Relaxed crystal structures

La2MgTe4 (I-42d), relaxed in r2SCAN+rVV10:
{"group": "I-42d", "cell": {"a": 9.357, "c": 10.042}, "sites": [["Mg", "4a", 0, 0, 0], ["La", "8d", 0.3791, 0.25, 0.125], ["Te", "16e", 0.0692, 0.1986, 0.3058]]}

La2YTe4 (I-42d), relaxed in r2SCAN+rVV10:
{"group": "I-42d", "cell": {"a": 9.474, "c": 9.67}, "sites": [["Y", "4a", 0, 0, 0], ["La", "8d", 0.3805, 0.25, 0.125], ["Te", "16e", 0.0731, 0.1817, 0.2961]]}
